Relaxed crystal structures

Nb2Zn (I4/mmm), relaxed in r2SCAN:
{"group": "I4/mmm", "cell": {"a": 3.433, "c": 8.51}, "sites": [["Zn", "2a", 0, 0, 0], ["Nb", "4e", 0, 0, 0.3393]]}

Ti6ZnTe (Pm-3), relaxed in r2SCAN:
{"group": "Pm-3", "cell": {"a": 5.129}, "sites": [["Zn", "1a", 0, 0, 0], ["Te", "1b", 0.5, 0.5, 0.5], ["Ti", "6f", 0.242, 0, 0.5]]}

TiNb2Zn (P42/mmc), relaxed in r2SCAN:
{"group": "P4_2/mmc", "cell": {"a": 5.085, "c": 5.178}, "sites": [["Zn", "2c", 0, 0.5, 0], ["Ti", "2e", 0, 0, 0.25], ["Nb", "4k", 0.2462, 0.5, 0.5]]}

ZrMoZn (Imma), relaxed in r2SCAN:
{"group": "Imma", "cell": {"a": 5.235, "b": 5.103, "c": 7.795}, "sites": [["Mo", "4a", 0, 0, 0], ["Zn", "4c", 0.25, 0.25, 0.25], ["Zr", "4e", 0, 0.25, 0.6301]]}

Zr6RuZn2 (P-62m), relaxed in r2SCAN:
{"group": "P-62m", "cell": {"a": 7.939, "c": 3.333}, "sites": [["Ru", "1a", 0, 0, 0], ["Zn", "2d", "1/3", "2/3", 0.5], ["Zr", "3g", 0.2595, 0, 0.5], ["Zr", "3f", 0.6013, 0, 0]]}

Zr6RuCdZn (P-6), relaxed in r2SCAN:
{"group": "P-6", "cell": {"a": 8.09, "c": 3.325}, "sites": [["Ru", "1a", 0, 0, 0], ["Zn", "1d", "1/3", "2/3", 0.5], ["Cd", "1f", "2/3", "1/3", 0.5], ["Zr", "3k", 0.2559, 1.0013, 0.5], ["Zr", "3j", 0.5964, 0.982, 0]]}

Zr3Ti3RuZn2 (P-62m), relaxed in r2SCAN:
{"group": "P-62m", "cell": {"a": 7.617, "c": 3.276}, "sites": [["Ru", "1a", 0, 0, 0], ["Zn", "2d", "1/3", "2/3", 0.5], ["Ti", "3g", 0.2544, 0, 0.5], ["Zr", "3f", 0.5981, 0, 0]]}

Zr6RuZn2 (P-62c), relaxed in r2SCAN:
{"group": "P-62c", "cell": {"a": 7.84, "c": 6.799}, "sites": [["Zr", "6g", 0.2594, 0, 0], ["Zr", "6h", 0.0337, 0.617, 0.25], ["Ru", "2b", 0, 0, 0.25], ["Zn", "4f", "1/3", "2/3", 0.5493]]}
